Relaxed point defects in Mg3ZnS4 (P-43m)

Each is one defect in a periodic cell, named by the atoms that it adds and removes. Nearby atoms may have rearranged, and its site needn't be the most stable one. Unless it was free, the lattice is the bulk crystal's, which may come from another functional.

One S vacancy (Mg18S23Zn6, charge -2), loosely relaxed in r2SCAN:
47
Lattice="-5.5947 -5.5947 5.5947 -5.5947 5.5947 5.5947 -5.5947 0 -11.1893" pbc="T T T"
S -6.854 -1.266 -9.888
Mg -8.332 -0.034 -8.407
S -6.926 1.382 -6.995
S -9.783 -1.375 -6.939
Zn -10.672 -5.078 -5.788
Zn -5.704 -0.068 -5.615
Zn -11.156 -0.044 -5.583
Mg -8.368 2.805 -5.61
Mg -8.768 -3.164 -5.427
S -7.071 -1.459 -4.266
S -4.35 1.371 -4.258
S -12.406 -1.496 -4.194
S -9.827 1.378 -4.215
Mg -2.882 0.002 -2.863
Mg -10.806 -3.022 -2.825
Mg -5.674 -2.814 -2.789
Mg -13.878 -0.088 -2.764
Mg -8.427 -0.046 -2.805
Mg -11.232 2.849 -2.805
S -4.245 -1.403 -1.386
S -6.979 1.357 -1.388
S -9.827 4.261 -1.382
S -9.859 -1.29 -1.273
S -12.577 1.406 -1.325
Mg -8.437 -2.824 -0.02
Zn -5.607 -0.032 -0.03
Zn -11.245 0.056 0.045
Mg -8.416 2.81 -0.032
S -4.231 1.306 1.328
S -6.957 -1.388 1.36
S -12.685 -1.236 1.434
S -9.814 1.392 1.408
S -6.97 4.203 1.366
Mg -5.56 -2.828 2.839
Mg -11.259 -2.726 2.786
Mg -8.389 -0.023 2.809
Mg -14.224 0.376 2.771
Mg -5.594 2.723 2.772
S -7.099 -4.196 4.081
S -4.164 4.082 4.103
S -9.823 -1.379 4.256
S -12.505 1.336 4.327
S -6.964 1.331 4.253
Mg -8.35 -2.827 5.599
Mg -8.315 2.861 5.632
Zn -11.125 0.018 5.665
S -9.716 1.36 7.011

One Mg vacancy (Mg17S24Zn6, charge -2), relaxed in r2SCAN:
47
Lattice="-5.5947 -5.5947 5.5947 -5.5947 5.5947 5.5947 -5.5947 0 -11.1893" pbc="T T T"
Mg -8.315 0.039 -8.353
S -6.922 1.375 -6.972
Mg -8.464 -2.826 -5.551
Zn -11.219 -0.032 -5.557
Zn -5.683 0.026 -5.634
Mg -8.318 2.767 -5.643
S -9.859 -4.219 -4.222
S -12.524 -1.353 -4.246
S -6.983 -1.375 -4.209
S -4.235 1.347 -4.215
S -9.815 1.398 -4.247
Mg -5.63 -2.801 -2.794
Mg -13.901 -0.041 -2.824
Mg -8.475 -0.042 -2.777
Mg -2.796 -0.002 -2.799
Mg -11.188 2.797 -2.8
Mg -5.605 2.795 -2.809
S -9.852 -1.353 -1.354
S -4.235 -1.378 -1.365
S -12.562 1.399 -1.352
S -6.966 1.355 -1.37
S -9.826 4.218 -1.35
Mg -8.472 -2.765 -0.042
Zn -16.691 0.026 0.034
Zn -11.16 -0.034 -0.045
Zn -5.595 0.006 0.006
Mg -8.402 2.788 -0.005
S -4.209 1.358 1.349
S -12.559 -1.35 1.39
S -6.964 -1.379 1.361
S -9.826 1.381 1.391
S -6.952 4.218 1.361
Mg -5.582 -2.8 2.805
Mg -14.061 0.038 2.754
Mg -8.391 0 2.795
Mg -5.556 2.795 2.789
S -6.951 -4.249 4.211
S -9.817 -1.379 4.229
S -4.223 -1.349 4.2
S -12.574 1.359 4.241
S -6.956 1.383 4.199
Mg -8.309 -2.767 5.633
Zn -11.188 0.005 5.581
Mg -8.38 2.787 5.597
S -6.956 4.219 6.94
S -9.818 1.354 6.959
S -9.797 -1.375 9.798

One Mg vacancy (Mg17S24Zn6, charge -1, atomic moments summing to 0.6 μB), relaxed in r2SCAN:
47
Lattice="-5.5947 -5.5947 5.5947 -5.5947 5.5947 5.5947 -5.5947 0 -11.1893" pbc="T T T"
Mg -8.299 0.042 -8.399
S -6.884 1.357 -6.945
Mg -8.475 -2.796 -5.564
Zn -11.174 0.004 -5.602
Zn -5.637 -0.01 -5.589
Mg -8.307 2.801 -5.628
S -12.481 -1.333 -4.27
S -9.799 1.404 -4.259
S -9.897 -4.238 -4.245
S -6.995 -1.38 -4.205
S -4.25 1.352 -4.199
Mg -5.623 -2.802 -2.785
Mg -13.897 -0.032 -2.81
Mg -8.48 -0.037 -2.791
Mg -2.795 -0.006 -2.799
Mg -11.188 2.79 -2.799
Mg -5.616 2.799 -2.78
S -15.378 -1.379 -1.395
S -4.233 -1.377 -1.366
S -6.985 1.336 -1.366
S -9.903 -1.343 -1.335
S -12.575 1.405 -1.338
S -9.833 4.206 -1.34
Mg -8.479 -2.788 -0.025
Zn -16.735 -0.009 -0.012
Zn -11.201 0.001 0.001
Zn -5.592 0.001 0.002
Mg -8.397 2.782 0.005
S -6.973 -1.378 1.346
S -4.202 1.364 1.345
S -12.575 -1.33 1.414
S -9.831 1.374 1.39
S -6.954 4.218 1.361
Mg -5.57 -2.795 2.776
Mg -14.078 0.042 2.798
Mg -8.391 -0.008 2.795
Mg -5.562 2.795 2.781
S -6.937 -4.241 4.195
S -9.809 -1.377 4.245
S -4.206 -1.33 4.177
S -12.583 1.367 4.245
S -6.951 1.375 4.197
Mg -8.304 -2.79 5.618
Zn -11.192 0.002 5.586
Mg -8.383 2.783 5.585
S -6.946 4.206 6.931
S -9.799 1.338 6.953

One interstitial S atom (Mg18S25Zn6, charge -2), loosely relaxed in r2SCAN:
49
Lattice="-5.5947 -5.5947 5.5947 -5.5947 5.5947 5.5947 -5.5947 0 -11.1893" pbc="T T T"
Mg -8.317 -0.048 -8.372
S -6.896 1.495 -7.11
S -9.817 -1.376 -6.942
Zn -5.414 0.204 -5.817
Zn -11.172 -0.004 -5.583
Mg -8.321 2.773 -5.565
Mg -8.426 -2.736 -5.355
S -10.093 -4.474 -4.519
S -6.709 -1.048 -4.505
S -12.475 -1.385 -4.2
S -9.788 1.331 -4.217
Mg -2.877 -0.046 -2.943
S -8.371 -2.79 -2.817
Mg -10.898 -2.747 -2.83
Mg -5.849 -2.745 -2.799
Mg -8.375 -0.207 -2.815
Mg -11.167 2.792 -2.79
Mg -13.879 -0.047 -2.679
S -9.722 4.284 -1.492
S -4.281 -1.384 -1.422
S -6.967 1.332 -1.411
S -12.626 1.507 -1.283
S -10.038 -1.054 -1.126
Mg -8.323 -2.735 -0.272
Mg -8.43 2.775 -0.059
Zn -5.586 0 -0.041
Zn -11.333 0.199 0.184
S -9.718 -4.085 1.251
S -6.937 -1.372 1.32
S -4.167 1.288 1.347
S -6.956 4.069 1.409
S -12.62 -1.311 1.457
S -9.855 1.492 1.48
Mg -11.18 -2.804 2.759
Mg -5.582 -2.833 2.785
Mg -8.439 -0.049 2.752
Mg -13.97 0.277 2.78
Mg -5.581 2.642 2.786
S -7.022 -4.325 4.09
S -6.997 1.288 4.225
S -4.203 4.068 4.161
S -9.712 -1.512 4.251
S -12.257 1.124 4.488
Zn -5.742 5.368 5.404
Mg -8.504 2.702 5.542
Mg -8.256 -2.892 5.624
Zn -11.018 -0.226 5.755
S -7.045 4.082 6.911
S -9.739 1.267 7.074

One interstitial S atom (Mg18S25Zn6, charge -1, atomic moments summing to 0.7 μB), loosely relaxed in r2SCAN:
49
Lattice="-5.5947 -5.5947 5.5947 -5.5947 5.5947 5.5947 -5.5947 0 -11.1893" pbc="T T T"
Mg -8.322 -0.048 -8.396
S -6.903 1.434 -7.059
S -9.814 -1.373 -6.968
Zn -5.441 0.111 -5.775
Mg -8.335 2.776 -5.586
Mg -8.453 -2.722 -5.413
S -9.994 -4.455 -4.488
S -6.752 -1.159 -4.45
S -12.488 -1.375 -4.232
S -9.796 1.336 -4.239
Mg -11.038 -2.793 -2.856
Mg -2.832 -0.044 -2.911
Mg -5.792 -2.732 -2.763
Mg -8.362 -0.1 -2.828
Mg -11.17 2.782 -2.808
Mg -13.903 -0.036 -2.731
S -8.597 -2.637 -2.614
S -9.74 4.24 -1.467
S -4.246 -1.381 -1.413
S -6.945 1.337 -1.401
S -12.618 1.479 -1.302
S -10.012 -1.055 -1.13
Mg -8.307 -2.782 -0.139
Zn -5.559 -0.006 -0.04
Mg -8.404 2.77 -0.048
Zn -11.38 0.227 0.222
S -9.751 -4.15 1.274
S -6.92 -1.369 1.326
S -4.16 1.296 1.335
S -12.612 -1.326 1.443
S -6.941 4.107 1.378
S -9.851 1.471 1.458
Mg -11.168 -2.808 2.765
Mg -5.568 -2.839 2.774
Mg -8.414 -0.041 2.753
Mg -14.002 0.207 2.813
Mg -5.572 2.665 2.758
S -6.97 -4.323 4.119
S -4.187 4.083 4.14
S -9.708 -1.498 4.225
S -6.978 1.309 4.203
S -12.296 1.147 4.398
Zn -5.668 5.38 5.414
Mg -8.456 2.72 5.543
Mg -8.267 -2.889 5.599
Zn -5.576 0 5.569
Zn -11.025 -0.207 5.685
S -7.003 4.114 6.906
S -9.755 1.28 7.015

One interstitial Mg atom (Mg19S24Zn6, charge +1, atomic moments summing to 0.5 μB), relaxed in r2SCAN:
49
Lattice="-5.5947 -5.5947 5.5947 -5.5947 5.5947 5.5947 -5.5947 0 -11.1893" pbc="T T T"
S -6.922 1.324 -6.988
Mg -8.44 -2.535 -5.647
Mg -8.491 2.483 -5.568
Zn -5.631 0.014 -5.505
S -9.695 -4.266 -4.285
S -6.989 -1.331 -4.165
S -9.949 1.218 -4.169
S -4.243 1.386 -4.214
Mg -11.168 -2.789 -2.786
Mg -5.608 -2.791 -2.776
Mg -2.795 0.001 -2.827
Mg -11.173 2.841 -2.845
Mg -8.391 0.017 -2.717
Mg -5.614 2.738 -2.736
S -12.863 1.6 -1.624
S -4.236 -1.326 -1.387
S -9.785 -1.412 -1.348
S -15.251 -1.329 -1.348
S -6.957 1.341 -1.285
S -9.944 4.156 -1.21
Mg -8.363 -2.803 0.045
Mg -13.581 -0.027 0.024
Zn -5.581 -0.014 0.026
Zn -10.943 0.06 0.072
Mg -8.333 2.816 0.054
S -4.199 1.379 1.341
S -6.946 -1.36 1.376
S -6.895 4.265 1.374
S -9.713 1.432 1.471
S -12.978 -1.697 1.662
Mg -5.553 -2.794 2.738
Mg -2.762 0.005 2.729
Mg -8.322 0.002 2.836
Mg -5.541 2.807 2.764
Mg -14.111 -0.064 3.07
S -4.289 -1.263 4.147
S -6.915 -4.225 4.163
S -9.82 -1.371 4.187
S -12.579 1.361 4.228
S -6.918 1.432 4.22
Zn -5.627 -5.561 5.536
Mg -8.397 -2.837 5.514
Zn -11.189 -0.009 5.526
Mg -8.376 2.858 5.533
Zn -5.675 -0.021 5.552
S -9.858 1.411 6.811
S -6.948 -1.457 6.898
S -6.903 4.268 6.891
Mg -8.417 0.028 8.099

S in place of one Mg atom (Mg17S25Zn6, charge +2), loosely relaxed in r2SCAN:
48
Lattice="-5.5947 -5.5947 5.5947 -5.5947 5.5947 5.5947 -5.5947 0 -11.1893" pbc="T T T"
S -6.903 1.571 -7.11
Zn -10.978 0.159 -5.774
Mg -8.385 -2.784 -5.629
Mg -8.433 2.942 -5.56
Zn -5.397 -0.138 -5.442
S -9.798 -4.346 -4.375
S -6.984 -1.346 -4.254
S -9.782 1.392 -4.252
S -4.257 1.396 -4.195
S -12.486 -1.511 -4.025
Mg -5.616 -2.781 -2.768
S -11.309 -2.75 -2.766
Mg -8.387 0.016 -2.815
Mg -2.812 0.001 -2.78
Mg -11.209 2.796 -2.818
Mg -14.083 0.041 -2.694
Mg -5.621 2.801 -2.727
S -4.242 -1.363 -1.358
S -12.559 1.367 -1.379
S -9.842 4.215 -1.385
S -9.916 -1.285 -1.299
S -7.005 1.341 -1.348
Mg -8.408 -2.826 0.017
Zn -5.638 -0.039 -0.015
Mg -8.415 2.783 0.01
Zn -11.282 0.107 0.117
S -12.556 -1.352 1.411
S -7.005 -1.37 1.353
S -4.295 1.349 1.357
S -9.844 1.382 1.404
S -7.014 4.232 1.364
Mg -2.819 -0.012 2.654
Mg -5.608 -2.794 2.753
Mg -14 0.011 2.824
Mg -8.43 -0.034 2.808
Mg -5.683 2.763 2.764
S -6.959 -4.209 4.213
S -4.18 -1.345 4.176
S -12.585 1.377 4.233
S -4.296 4.176 4.186
S -9.823 -1.374 4.292
S -6.992 1.313 4.261
Zn -5.661 5.539 5.514
Mg -8.46 -2.908 5.569
Zn -11.242 -0.014 5.609
Mg -8.429 2.78 5.593
S -6.962 4.208 6.929
S -9.825 1.332 6.961

S in place of one Mg atom (Mg17S25Zn6, charge +4), loosely relaxed in r2SCAN:
48
Lattice="-5.5947 -5.5947 5.5947 -5.5947 5.5947 5.5947 -5.5947 0 -11.1893" pbc="T T T"
S -6.741 1.625 -7.192
Mg -8.364 -2.631 -5.651
Mg -8.418 2.963 -5.535
Zn -5.279 -0.238 -5.327
S -9.759 1.378 -4.275
S -6.907 -1.4 -4.218
S -4.265 1.428 -4.196
S -12.53 4.17 -4.239
S -10.039 -3.956 -3.981
S -12.322 -1.553 -4.014
Mg -8.306 0.03 -2.907
S -11.198 -2.752 -2.791
Mg -2.796 0.034 -2.799
Mg -11.19 2.746 -2.796
Mg -14.066 0.026 -2.684
Mg -5.624 2.811 -2.695
S -10.053 -1.555 -1.581
S -7.004 1.302 -1.367
S -9.846 4.169 -1.358
S -4.173 -1.34 -1.349
S -12.618 1.378 -1.314
Mg -8.31 -2.929 0.046
Zn -5.61 -0.047 -0.041
Mg -8.36 2.759 0.005
Zn -11.458 0.273 0.309
S -6.982 -1.386 1.307
S -4.298 1.363 1.346
S -9.785 1.332 1.373
S -7.009 4.255 1.351
S -12.617 -1.304 1.464
Mg -2.812 -0.004 2.583
Mg -5.557 -2.788 2.698
Mg -5.687 2.786 2.735
Mg -8.389 -0.088 2.796
Mg -11.089 2.79 2.855
Mg -13.968 -0.004 3.012
S -4.161 -1.302 4.131
S -6.919 -4.172 4.196
S -6.996 1.334 4.218
S -12.481 1.369 4.242
S -4.279 4.19 4.217
S -9.791 -1.384 4.291
Zn -5.314 0.286 5.277
Zn -5.907 5.351 5.322
Mg -8.465 -2.932 5.549
Zn -11.174 -0.047 5.63
Mg -8.422 2.754 5.591
S -9.777 1.294 6.963

S in place of one Mg atom (Mg17S25Zn6, charge -2), loosely relaxed in r2SCAN:
48
Lattice="-5.5947 -5.5947 5.5947 -5.5947 5.5947 5.5947 -5.5947 0 -11.1893" pbc="T T T"
Mg -8.287 0.036 -8.399
S -9.712 -1.394 -7.013
S -6.934 1.272 -6.884
S -9.866 4.225 -6.914
Zn -10.862 0.198 -5.784
Mg -8.252 2.839 -5.672
Mg -8.386 -2.891 -5.557
Zn -5.621 -0.052 -5.58
Zn -11.124 -5.567 -5.509
S -9.803 -4.244 -4.216
S -6.946 -1.437 -4.188
S -4.233 1.303 -4.168
S -9.679 1.441 -4.232
S -12.537 4.179 -4.226
S -12.625 -2.238 -3.375
Mg -13.909 -0.145 -2.758
Mg -8.422 -0.087 -2.765
Mg -11.161 2.763 -2.8
Mg -5.617 2.755 -2.777
Mg -2.804 -0.023 -2.711
S -12.509 1.326 -1.371
S -9.804 -1.38 -1.335
S -4.241 -1.425 -1.299
S -6.975 1.316 -1.342
S -9.794 4.17 -1.336
Mg -8.472 -2.815 -0.002
Zn -11.094 -0.05 -0.02
Zn -5.658 -0.071 0.039
Mg -8.385 2.75 0.042
S -7.004 -1.429 1.424
S -12.506 -1.349 1.404
S -9.801 1.343 1.44
S -4.298 1.272 1.373
S -6.985 4.242 1.385
Mg -14.029 0.006 2.775
Mg -11.2 2.75 2.847
Mg -5.546 2.845 2.752
Mg -5.619 -2.813 2.875
Mg -8.398 -0.052 2.885
S -6.937 1.46 4.138
S -6.983 -4.237 4.306
S -9.87 -1.434 4.285
S -12.572 1.333 4.272
Zn -11.186 0.002 5.628
Mg -8.386 2.721 5.663
Mg -8.355 -2.824 5.77
S -7.14 -0.711 6.317
S -9.861 1.338 7.053

S in place of one Mg atom (Mg17S25Zn6, charge -4), loosely relaxed in r2SCAN:
48
Lattice="-5.5947 -5.5947 5.5947 -5.5947 5.5947 5.5947 -5.5947 0 -11.1893" pbc="T T T"
S -7.001 -1.418 -9.748
Mg -8.249 0.319 -8.432
S -9.701 -1.29 -7.045
S -6.746 1.019 -6.632
Mg -8.206 2.849 -5.95
Mg -8.447 -2.857 -5.575
Zn -5.475 -0.269 -5.388
Zn -11.241 -5.412 -5.328
S -9.663 1.511 -4.319
S -9.86 -4.084 -4.069
S -6.948 -1.573 -4.088
S -4.128 1.219 -4.056
S -13.705 -2.641 -2.952
Mg -8.493 -0.093 -2.862
Mg -13.949 -0.165 -2.774
Mg -5.621 2.725 -2.819
Mg -11.136 2.778 -2.803
Mg -2.66 -0.094 -2.582
S -9.879 -1.377 -1.382
S -6.98 1.221 -1.442
S -12.529 1.356 -1.364
S -4.105 -1.642 -1.31
S -9.672 4.064 -1.297
S -15.56 -1.073 -1.099
Zn -5.645 -0.272 -0.112
Mg -8.565 -2.855 -0.028
Zn -11.118 -0.032 -0.022
Mg -8.221 2.675 0.086
S -4.354 1.134 1.051
S -12.536 -1.374 1.348
S -7.074 -1.473 1.369
S -9.746 1.296 1.417
S -6.857 4.232 1.4
Mg -5.046 2.966 2.638
Mg -14.068 -0.011 2.741
Mg -5.626 -2.727 2.884
Mg -8.261 0.002 2.942
Mg -11.143 2.64 2.873
S -6.695 1.666 3.811
S -9.91 -1.363 4.203
S -12.632 1.317 4.255
S -7.004 -4.079 4.38
Zn -5.35 0.313 5.306
Zn -11.213 0.044 5.617
Mg -8.137 2.362 5.701
Mg -8.369 -2.595 5.811
S -7.309 -0.301 6.199
S -9.96 1.386 7.078

S in place of one Mg atom (Mg17S25Zn6, charge +3, atomic moments summing to 0.7 μB), relaxed in r2SCAN:
48
Lattice="-5.5947 -5.5947 5.5947 -5.5947 5.5947 5.5947 -5.5947 0 -11.1893" pbc="T T T"
S -6.856 1.687 -7.123
Mg -8.358 -2.725 -5.673
Mg -8.459 2.979 -5.54
Zn -5.308 -0.235 -5.337
S -9.711 -4.372 -4.399
S -9.794 1.394 -4.272
S -6.953 -1.388 -4.235
S -4.261 1.39 -4.166
S -12.445 -1.473 -3.958
Mg -8.372 0.016 -2.894
Mg -11.214 2.798 -2.82
S -11.304 -2.675 -2.721
Mg -2.781 0.019 -2.748
Mg -5.631 2.778 -2.684
S -10.104 -1.454 -1.471
S -4.227 -1.362 -1.368
S -7.034 1.286 -1.359
S -12.576 1.363 -1.381
S -9.843 4.191 -1.368
Zn -0.098 -0.031 -0.067
Mg -8.383 -2.915 0.032
Zn -5.622 -0.051 -0.025
Mg -8.399 2.754 0.007
Zn -11.388 0.127 0.155
S -7.031 -1.379 1.308
S -12.568 -1.364 1.438
S -9.842 1.318 1.354
S -4.317 1.367 1.36
S -7.033 4.243 1.357
Mg -2.813 0.021 2.628
Mg -5.614 -2.762 2.734
Mg -8.438 -0.072 2.799
Mg -11.163 2.768 2.831
Mg -5.71 2.789 2.763
Mg -13.971 -0.019 2.896
S -6.941 -4.165 4.236
S -4.17 -1.309 4.152
S -7.02 1.321 4.237
S -12.549 1.36 4.24
S -4.318 4.207 4.211
S -9.831 -1.376 4.308
Zn -5.355 0.242 5.321
Mg -8.466 -2.895 5.587
Zn -11.219 -0.016 5.64
Mg -8.425 2.794 5.597
S -6.956 4.221 6.939
S -9.828 1.352 6.962
Mg -8.528 0.061 8.502

S in place of one Mg atom (Mg17S25Zn6, charge +1, atomic moments summing to 0.7 μB), loosely relaxed in r2SCAN:
48
Lattice="-5.5947 -5.5947 5.5947 -5.5947 5.5947 5.5947 -5.5947 0 -11.1893" pbc="T T T"
S -6.944 1.3 -6.845
Mg -8.442 -2.79 -5.608
Mg -8.408 2.824 -5.575
Zn -5.532 -0.079 -5.517
S -9.811 -4.292 -4.294
S -12.503 -1.24 -4.251
S -6.973 -1.412 -4.226
S -9.841 1.379 -4.239
S -4.244 1.355 -4.193
Mg -8.377 0.018 -2.891
Mg -2.781 -0.01 -2.78
Mg -11.207 2.812 -2.798
Mg -5.606 2.778 -2.744
S -11.418 -2.477 -2.547
S -10.001 -1.354 -1.4
S -4.232 -1.372 -1.372
S -7.005 1.313 -1.365
S -12.586 1.382 -1.372
S -9.832 4.202 -1.348
Mg -8.403 -2.896 0.004
Zn -5.597 -0.025 -0.014
Mg -8.399 2.775 0.004
Zn -11.352 0.102 0.116
S -7.019 -1.379 1.307
S -12.571 -1.384 1.408
S -9.838 1.34 1.364
S -4.226 1.354 1.35
S -6.977 4.218 1.356
Mg -2.762 0.002 2.747
Mg -5.614 -2.775 2.755
Mg -14.032 -0.006 2.81
Mg -8.415 -0.037 2.794
Mg -11.187 2.777 2.816
Mg -5.606 2.786 2.766
S -6.942 -4.214 4.212
S -4.219 -1.339 4.18
S -12.567 1.34 4.218
S -6.985 1.362 4.195
S -4.226 4.2 4.2
S -9.812 -1.387 4.266
Zn -5.521 0.087 5.479
Mg -8.366 -2.832 5.601
Zn -11.203 -0.02 5.597
Mg -8.398 2.795 5.585
Zn -5.594 5.582 5.557
S -9.847 1.371 6.934
S -6.949 4.22 6.929
Mg -8.453 0.048 8.409

S in place of one Mg atom (Mg17S25Zn6, charge -1, atomic moments summing to 0.7 μB), loosely relaxed in r2SCAN:
48
Lattice="-5.5947 -5.5947 5.5947 -5.5947 5.5947 5.5947 -5.5947 0 -11.1893" pbc="T T T"
Mg -8.294 0.029 -8.414
S -9.756 -1.38 -7.015
S -9.814 4.209 -6.955
S -6.965 1.228 -6.825
Zn -10.905 0.201 -5.785
Mg -8.276 2.829 -5.615
Mg -8.413 -2.84 -5.544
Zn -5.594 -0.076 -5.525
S -12.517 4.207 -4.251
S -9.869 -4.19 -4.206
S -6.964 -1.427 -4.165
S -4.237 1.337 -4.18
S -9.743 1.421 -4.216
S -12.528 -2.497 -3.158
Mg -2.8 -0.014 -2.761
Mg -11.178 2.795 -2.782
Mg -5.623 2.788 -2.786
Mg -8.435 -0.071 -2.75
Mg -13.915 -0.039 -2.736
S -9.865 -1.377 -1.36
S -6.975 1.339 -1.357
S -4.227 -1.397 -1.328
S -12.526 1.369 -1.34
S -9.806 4.196 -1.332
Mg -8.481 -2.797 -0.028
Zn -16.696 0.028 0.047
Zn -11.12 -0.035 -0.005
Zn -5.64 -0.041 0.004
Mg -8.387 2.764 0.026
S -6.983 -1.414 1.373
S -12.548 -1.315 1.414
S -4.267 1.309 1.364
S -9.803 1.355 1.422
S -6.968 4.233 1.373
Mg -5.598 -2.813 2.807
Mg -8.388 -0.048 2.826
Mg -14.06 0.051 2.798
Mg -11.197 2.753 2.848
Mg -5.571 2.823 2.763
S -6.938 -4.257 4.247
S -6.936 1.399 4.182
S -9.831 -1.413 4.262
S -12.57 1.342 4.275
Mg -8.359 -2.875 5.648
Zn -11.178 -0.007 5.609
Mg -8.375 2.769 5.626
S -7.052 -0.981 6.543
S -9.81 1.339 6.999

S in place of one Mg atom (Mg17S25Zn6, charge -3, atomic moments summing to 0.7 μB), relaxed in r2SCAN:
48
Lattice="-5.5947 -5.5947 5.5947 -5.5947 5.5947 5.5947 -5.5947 0 -11.1893" pbc="T T T"
Mg -8.255 0.191 -8.399
S -9.697 -1.348 -7.041
S -6.825 1.077 -6.684
Mg -8.193 2.879 -5.863
Zn -10.876 0.223 -5.789
Mg -8.438 -2.874 -5.554
Zn -11.207 -5.44 -5.366
Zn -5.537 -0.224 -5.423
S -9.654 1.504 -4.286
S -12.557 4.202 -4.156
S -9.869 -4.111 -4.09
S -6.963 -1.54 -4.103
S -4.168 1.252 -4.117
S -13.488 -2.488 -3.092
Mg -13.969 -0.099 -2.783
Mg -8.471 -0.08 -2.821
Mg -5.62 2.742 -2.826
Mg -11.139 2.766 -2.79
Mg -2.695 -0.066 -2.683
S -4.181 -1.512 -1.354
S -9.879 -1.372 -1.388
S -6.968 1.266 -1.409
S -12.534 1.353 -1.364
S -9.72 4.109 -1.3
S -15.527 -1.147 -1.133
Mg -8.55 -2.839 -0.053
Zn -5.684 -0.201 -0.055
Zn -11.111 -0.03 -0.027
Mg -8.267 2.714 0.066
S -4.352 1.13 1.201
S -7.06 -1.48 1.375
S -12.529 -1.342 1.369
S -9.749 1.316 1.418
S -6.848 4.208 1.405
Mg -5.132 2.929 2.704
Mg -14.066 0.007 2.758
Mg -5.609 -2.769 2.858
Mg -8.293 -0.012 2.902
Mg -11.168 2.658 2.856
S -6.775 1.575 4.01
S -9.882 -1.388 4.207
S -6.989 -4.159 4.319
S -12.601 1.31 4.271
Zn -11.175 0.016 5.613
Mg -8.266 2.685 5.63
Mg -8.419 -2.75 5.735
S -7.166 -0.625 6.277
S -9.864 1.4 7.006

S in place of one Zn atom (Mg18S25Zn5, charge +4), loosely relaxed in r2SCAN:
48
Lattice="-5.5947 -5.5947 5.5947 -5.5947 5.5947 5.5947 -5.5947 0 -11.1893" pbc="T T T"
S -6.974 1.369 -6.929
Mg -8.251 -2.698 -5.723
Zn -5.604 0.001 -5.516
Mg -8.284 2.707 -5.407
S -9.988 -4.395 -4.412
S -6.98 -1.374 -4.21
S -9.838 1.324 -4.246
S -4.235 1.383 -4.211
Mg -2.933 -0.139 -2.912
Mg -13.867 0.155 -2.909
Mg -8.379 -0.012 -2.769
Mg -5.595 2.791 -2.78
Mg -11.305 -2.701 -2.67
Mg -10.992 2.694 -2.679
S -9.805 -1.388 -1.373
S -12.509 1.358 -1.37
S -6.991 1.396 -1.368
S -4.278 -1.328 -1.342
S -9.851 4.284 -1.337
Mg -8.395 -2.819 0.001
Zn -11.084 0.003 0.027
Zn -5.708 0.005 -0.022
Mg -8.396 2.816 0.002
S -1.18 -1.171 1.175
S -12.512 -1.331 1.344
S -6.939 4.283 1.337
S -6.982 -1.39 1.375
S -9.8 1.396 1.371
S -4.276 1.363 1.366
Mg -5.478 -2.703 2.667
Mg -5.785 2.706 2.683
Mg -8.408 -0.013 2.768
Mg -11.194 2.792 2.784
Mg -13.851 -0.142 2.918
Mg -2.923 0.164 2.909
S -9.808 -1.374 4.211
S -4.224 -1.382 4.223
S -6.946 1.325 4.238
S -12.552 1.383 4.215
S -6.794 -4.388 4.389
Mg -8.51 2.698 5.395
Zn -11.184 -0.001 5.519
S -5.597 -5.578 5.592
Zn -5.596 -0.016 5.591
Mg -8.526 -2.703 5.712
S -9.809 1.367 6.926
S -6.964 -1.384 6.961
S -9.998 -1.175 9.997

S in place of one Zn atom (Mg18S25Zn5, charge +3, atomic moments summing to 0.7 μB), loosely relaxed in r2SCAN:
48
Lattice="-5.5947 -5.5947 5.5947 -5.5947 5.5947 5.5947 -5.5947 0 -11.1893" pbc="T T T"
S -6.969 1.337 -6.952
S -9.877 4.305 -6.706
Mg -8.31 -2.749 -5.704
Zn -5.619 -0.038 -5.538
S -11.106 5.519 -5.513
Mg -8.264 2.677 -5.412
S -9.889 -4.485 -4.31
S -4.29 1.381 -4.27
S -12.263 4.308 -4.319
S -6.991 -1.409 -4.216
S -9.819 1.292 -4.235
Mg -2.904 -0.032 -2.901
Mg -13.916 0.113 -2.864
Mg -8.368 -0.032 -2.769
Mg -11.298 -2.74 -2.712
Mg -10.988 2.667 -2.668
S -9.827 -1.392 -1.39
S -4.246 -1.325 -1.359
S -12.524 1.346 -1.363
S -6.975 1.391 -1.379
S -9.82 4.237 -1.303
Mg -8.415 -2.802 -0.001
Zn -11.1 -0.007 0.027
Zn -5.644 0.031 -0.039
Mg -8.357 2.796 0.039
S -6.998 -1.315 1.306
S -12.5 -1.346 1.358
S -9.81 1.383 1.367
S -4.25 1.392 1.374
S -6.931 4.279 1.372
Mg -5.578 -2.686 2.663
Mg -5.717 2.745 2.744
Mg -11.171 -2.8 2.815
Mg -8.399 0.005 2.777
Mg -11.18 2.793 2.794
Mg -13.843 -0.154 2.943
Mg -2.9 0.114 2.869
S -7.229 -3.947 3.968
S -4.232 -1.392 4.21
S -9.864 -1.299 4.208
S -6.936 1.334 4.246
S -12.559 1.398 4.232
Mg -8.476 2.724 5.435
Mg -8.52 -2.689 5.628
Zn -11.202 0.035 5.574
Zn -5.6 -0.037 5.593
S -6.981 -1.383 6.968
S -9.802 1.4 6.955
